Relaxed structures: Ti3Se

In Ti3Se, one Se atom in 8 was replaced by S or Te. All runs used one cell of 32 atoms, in which the atoms and the lattice relaxed.

Ti3Se (P1), relaxed in r2SCAN:
32
Lattice="-5.0835 5.0837 2.5127 5.0832 5.0835 2.5124 0.0002 0.0001 -10.0504" pbc="T T T"
Ti -0.208 1.431 -8.896
Ti -1.046 4.243 -7.713
Ti 1.861 2.877 -7.569
Se -0.362 2.142 -6.396
Se 2.942 4.721 -6.167
Se -2.942 5.446 -6.168
Ti -2.207 3.223 -4.994
Ti 2.207 6.944 -4.994
Ti 0.841 4.037 -4.85
Ti -0.841 6.13 -4.85
Ti -0.208 1.431 -3.871
Ti 0.208 8.736 -3.871
Ti 3.652 4.875 -3.667
Ti -3.652 5.292 -3.667
Ti -1.046 4.243 -2.688
Ti 1.046 5.924 -2.688
Ti 1.86 2.876 -2.544
Ti -1.86 7.291 -2.544
Se -0.363 2.142 -1.37
Se 0.362 8.026 -1.371
Se 2.942 4.721 -1.142
Se -2.942 5.446 -1.142
Ti -2.207 3.223 0.031
Ti 2.207 6.944 0.031
Ti 0.84 4.037 0.175
Ti -0.841 6.13 0.175
Ti 0.208 8.736 1.154
Ti 3.652 4.875 1.358
Ti -3.653 5.292 1.358
Ti 1.046 5.924 2.337
Ti -1.86 7.291 2.482
Se 0.362 8.026 3.655

Ti3Se (started in P1), relaxed in PBEsol (doubtful: it relaxed to a cell whose proportions differ from the given one's by over 8%):
{"group": "I-4", "cell": {"a": 10.067, "c": 4.979}, "sites": [["Se", "8g", 0.0345, 0.7889, 0.2282], ["Ti", "8g", 0.0202, 0.8595, 0.7308], ["Ti", "8g", 0.0827, 0.3969, 0.5335], ["Ti", "8g", 0.1843, 0.2827, 0.9924]]}

Ti3Se (started in P1), relaxed in r2SCAN+D3(BJ)-ATM:
{"group": "I-4", "cell": {"a": 10.121, "c": 5.002}, "sites": [["Se", "8g", 0.0356, 0.2107, 0.2727], ["Ti", "8g", 0.0207, 0.1407, 0.7703], ["Ti", "8g", 0.0825, 0.603, 0.9655], ["Ti", "8g", 0.183, 0.7171, 0.5064]]}

Ti3Se (started in P1), relaxed in HSE06:
{"group": "I-4", "cell": {"a": 10.119, "c": 4.996}, "sites": [["Se", "8g", 0.0356, 0.7894, 0.7744], ["Ti", "8g", 0.0189, 0.8592, 0.2725], ["Ti", "8g", 0.0829, 0.3973, 0.463], ["Ti", "8g", 0.1829, 0.2829, 0.0046]]}

S substituting for Se in Ti3Se (P1), 1 in 8, relaxed in r2SCAN:
32
Lattice="-5.0646 5.0794 2.5027 5.0668 5.0759 2.5141 -0.0113 -0.0125 -10.0083" pbc="T T T"
Ti -0.134 1.402 -8.851
Ti -1.101 4.247 -7.636
Ti 1.862 2.845 -7.535
Se -0.371 2.132 -6.374
Se 2.946 4.706 -6.139
S -2.931 5.473 -6.121
Ti -2.211 3.267 -5.005
Ti 2.192 6.917 -4.974
Ti -0.888 6.089 -4.854
Ti 0.829 4.024 -4.834
Ti -0.233 1.427 -3.858
Ti 0.295 8.77 -3.832
Ti -3.629 5.291 -3.715
Ti 3.647 4.859 -3.645
Ti -1.056 4.234 -2.673
Ti 1.039 5.91 -2.671
Ti 1.842 2.861 -2.531
Ti -1.857 7.273 -2.526
Se -0.369 2.13 -1.358
Se 0.357 8.006 -1.356
Se 2.921 4.699 -1.131
Se -2.958 5.432 -1.135
Ti -2.212 3.205 0.033
Ti 2.192 6.926 0.043
Ti 0.825 4.029 0.185
Ti -0.852 6.109 0.185
Ti 0.203 8.712 1.161
Ti 3.635 4.864 1.354
Ti -3.628 5.272 1.426
Ti 1.032 5.913 2.339
Ti -1.878 7.251 2.504
Se 0.344 8.01 3.661

S substituting for Se in Ti3Se (P1), 1 in 8, relaxed in PBEsol (doubtful: it relaxed to a cell whose proportions differ from the given one's by over 8%):
32
Lattice="-5.0136 5.031 2.479 5.0147 5.0266 2.4899 -0.0109 -0.012 -9.9135" pbc="T T T"
Ti -0.137 1.385 -8.762
Ti -1.1 4.21 -7.552
Ti 1.854 2.812 -7.472
Se -0.36 2.117 -6.31
Se 2.913 4.668 -6.085
S -2.902 5.41 -6.07
Ti -2.19 3.231 -4.952
Ti 2.171 6.859 -4.92
Ti 0.821 3.981 -4.795
Ti -0.884 6.031 -4.817
Ti -0.228 1.411 -3.817
Ti 0.291 8.688 -3.792
Ti -3.594 5.243 -3.685
Ti 3.612 4.813 -3.616
Ti -1.045 4.192 -2.64
Ti 1.032 5.855 -2.639
Ti 1.837 2.83 -2.514
Ti -1.849 7.205 -2.51
Se -0.352 2.115 -1.34
Se 0.343 7.927 -1.338
Se 2.888 4.664 -1.125
Se -2.922 5.368 -1.129
Ti -2.192 3.162 0.04
Ti 2.173 6.872 0.049
Ti 0.816 3.99 0.177
Ti -0.842 6.053 0.175
Ti 0.2 8.63 1.157
Ti 3.602 4.819 1.336
Ti -3.595 5.22 1.402
Ti 1.025 5.857 2.324
Ti -1.873 7.184 2.474
Se 0.329 7.927 3.631

S substituting for Se in Ti3Se (P1), 1 in 8, relaxed in r2SCAN+D3(BJ)-ATM:
32
Lattice="-5.0414 5.0559 2.4913 5.043 5.0523 2.5018 -0.0104 -0.0121 -9.9618" pbc="T T T"
Ti -0.139 1.395 -8.809
Ti -1.096 4.229 -7.598
Ti 1.854 2.832 -7.502
Se -0.368 2.124 -6.344
Se 2.932 4.684 -6.11
S -2.917 5.446 -6.093
Ti -2.2 3.253 -4.981
Ti 2.182 6.886 -4.949
Ti 0.824 4.005 -4.814
Ti -0.882 6.064 -4.834
Ti -0.233 1.421 -3.841
Ti 0.293 8.728 -3.815
Ti -3.612 5.268 -3.697
Ti 3.631 4.834 -3.628
Ti -1.051 4.215 -2.658
Ti 1.035 5.88 -2.657
Ti 1.834 2.848 -2.521
Ti -1.849 7.239 -2.516
Se -0.366 2.121 -1.351
Se 0.355 7.967 -1.35
Se 2.907 4.678 -1.127
Se -2.943 5.405 -1.13
Ti -2.201 3.191 0.035
Ti 2.183 6.895 0.043
Ti 0.82 4.009 0.181
Ti -0.846 6.082 0.181
Ti 0.204 8.671 1.154
Ti 3.619 4.839 1.348
Ti -3.611 5.252 1.418
Ti 1.028 5.885 2.331
Ti -1.87 7.219 2.491
Se 0.342 7.973 3.643

S substituting for Se in Ti3Se (P1), 1 in 8, relaxed in HSE06:
32
Lattice="-5.0416 5.0553 2.49 5.0451 5.0521 2.5037 -0.0135 -0.018 -9.951" pbc="T T T"
Ti -0.113 1.395 -8.805
Ti -1.093 4.215 -7.605
Ti 1.853 2.829 -7.482
Se -0.366 2.115 -6.34
Se 2.935 4.687 -6.098
S -2.92 5.447 -6.072
Ti -2.205 3.243 -4.984
Ti 2.184 6.881 -4.949
Ti 0.828 4.003 -4.795
Ti -0.891 6.052 -4.81
Ti -0.22 1.418 -3.838
Ti 0.282 8.723 -3.815
Ti -3.608 5.245 -3.679
Ti 3.631 4.842 -3.614
Ti -1.05 4.207 -2.666
Ti 1.029 5.883 -2.665
Ti 1.829 2.847 -2.508
Ti -1.85 7.236 -2.5
Se -0.368 2.118 -1.352
Se 0.354 7.964 -1.351
Se 2.905 4.678 -1.118
Se -2.947 5.404 -1.116
Ti -2.207 3.186 0.025
Ti 2.183 6.892 0.04
Ti 0.825 4.011 0.196
Ti -0.853 6.078 0.198
Ti 0.186 8.671 1.149
Ti 3.619 4.853 1.349
Ti -3.609 5.229 1.435
Ti 1.023 5.888 2.316
Ti -1.869 7.217 2.499
Se 0.343 7.973 3.638

Te substituting for Se in Ti3Se (P1), 1 in 8, relaxed in r2SCAN:
32
Lattice="-5.1231 5.074 2.5288 5.129 5.0933 2.5015 0.0271 0.0295 -10.1201" pbc="T T T"
Ti -0.293 1.474 -8.96
Ti -0.941 4.244 -7.84
Ti 1.877 2.928 -7.627
Se -0.344 2.158 -6.432
Te -2.949 5.395 -6.257
Se 2.957 4.756 -6.219
Ti -2.196 3.144 -4.971
Ti 2.247 7.002 -5.027
Ti 0.874 4.055 -4.885
Ti -0.774 6.185 -4.868
Ti -0.168 1.433 -3.888
Ti 0.119 8.7 -3.914
Ti 3.679 4.903 -3.706
Ti -3.689 5.291 -3.635
Ti -1.018 4.251 -2.719
Ti 1.068 5.938 -2.719
Ti 1.894 2.902 -2.573
Ti -1.867 7.308 -2.574
Se -0.358 2.154 -1.387
Se 0.381 8.044 -1.394
Se 2.986 4.752 -1.167
Se -2.913 5.445 -1.175
Ti -2.208 3.24 0.024
Ti 2.245 6.962 0.011
Ti 0.877 4.04 0.148
Ti -0.819 6.154 0.146
Ti 0.221 8.763 1.145
Ti -3.695 5.328 1.244
Ti 3.687 4.886 1.356
Ti 1.072 5.939 2.326
Ti -1.825 7.329 2.449
Se 0.396 8.047 3.653

Te substituting for Se in Ti3Se (P1), 1 in 8, relaxed in PBEsol (doubtful: it relaxed to a cell whose proportions differ from the given one's by over 8%):
32
Lattice="-5.0721 5.0263 2.5045 5.0791 5.0436 2.4834 0.0209 0.0261 -10.0285" pbc="T T T"
Ti -0.283 1.459 -8.873
Ti -0.933 4.196 -7.766
Ti 1.867 2.896 -7.563
Se -0.329 2.137 -6.368
Se 2.92 4.723 -6.166
Te -2.915 5.327 -6.199
Ti 2.225 6.946 -4.973
Ti -2.181 3.09 -4.918
Ti 0.86 4.013 -4.848
Ti -0.764 6.128 -4.829
Ti 0.111 8.614 -3.874
Ti -0.166 1.418 -3.847
Ti 3.645 4.854 -3.679
Ti -3.659 5.233 -3.604
Ti -1.017 4.209 -2.685
Ti 1.055 5.877 -2.684
Ti 1.884 2.871 -2.554
Ti -1.867 7.24 -2.556
Se -0.347 2.136 -1.37
Se 0.363 7.959 -1.378
Se 2.951 4.72 -1.161
Se -2.886 5.383 -1.165
Ti -2.189 3.197 0.032
Ti 2.222 6.907 0.023
Ti 0.869 3.997 0.139
Ti -0.816 6.098 0.141
Ti 0.215 8.681 1.139
Ti -3.662 5.271 1.236
Ti 3.652 4.841 1.338
Ti 1.062 5.883 2.315
Ti -1.822 7.262 2.421
Se 0.38 7.967 3.625

Te substituting for Se in Ti3Se (P1), 1 in 8, relaxed in r2SCAN+D3(BJ)-ATM:
32
Lattice="-5.1002 5.0494 2.5178 5.1056 5.0684 2.4904 0.0272 0.0297 -10.0764" pbc="T T T"
Ti -0.289 1.467 -8.923
Ti -0.937 4.226 -7.806
Ti 1.869 2.914 -7.596
Se -0.342 2.148 -6.405
Se 2.942 4.736 -6.192
Te -2.934 5.366 -6.229
Ti 2.237 6.97 -5.004
Ti -2.186 3.127 -4.948
Ti 0.866 4.033 -4.869
Ti -0.768 6.157 -4.851
Ti -0.169 1.427 -3.873
Ti 0.119 8.658 -3.897
Ti 3.663 4.876 -3.69
Ti -3.671 5.267 -3.619
Ti -1.015 4.233 -2.704
Ti 1.065 5.907 -2.706
Ti 1.887 2.888 -2.564
Ti -1.86 7.273 -2.565
Se -0.354 2.145 -1.382
Se 0.378 8.003 -1.389
Se 2.971 4.731 -1.161
Se -2.9 5.419 -1.169
Ti -2.198 3.223 0.025
Ti 2.234 6.929 0.013
Ti 0.871 4.018 0.144
Ti -0.814 6.126 0.143
Ti 0.222 8.721 1.139
Ti -3.679 5.302 1.241
Ti 3.67 4.862 1.352
Ti 1.068 5.908 2.316
Ti -1.819 7.293 2.438
Se 0.393 8.007 3.637

Te substituting for Se in Ti3Se (P1), 1 in 8, relaxed in HSE06:
32
Lattice="-5.1009 5.0468 2.5155 5.103 5.0685 2.4759 0.0392 0.0388 -10.061" pbc="T T T"
Ti -0.278 1.466 -8.919
Ti -0.925 4.232 -7.805
Ti 1.88 2.919 -7.581
Se -0.333 2.156 -6.407
Se 2.949 4.734 -6.174
Te -2.93 5.369 -6.226
Ti -2.176 3.141 -4.953
Ti 2.245 6.979 -5.013
Ti 0.88 4.043 -4.849
Ti -0.768 6.157 -4.839
Ti -0.146 1.427 -3.885
Ti 0.11 8.667 -3.902
Ti 3.663 4.912 -3.673
Ti -3.665 5.259 -3.616
Ti -1.001 4.23 -2.717
Ti 1.069 5.918 -2.721
Ti 1.894 2.888 -2.556
Ti -1.852 7.273 -2.557
Se -0.348 2.143 -1.39
Se 0.38 8.01 -1.397
Se 2.974 4.726 -1.153
Se -2.894 5.409 -1.171
Ti -2.193 3.223 0.015
Ti 2.242 6.933 -0.007
Ti 0.878 4.025 0.158
Ti -0.816 6.121 0.151
Ti 0.196 8.715 1.126
Ti -3.677 5.289 1.23
Ti 3.669 4.882 1.362
Ti 1.066 5.915 2.294
Ti -1.819 7.294 2.442
Se 0.389 8.008 3.619
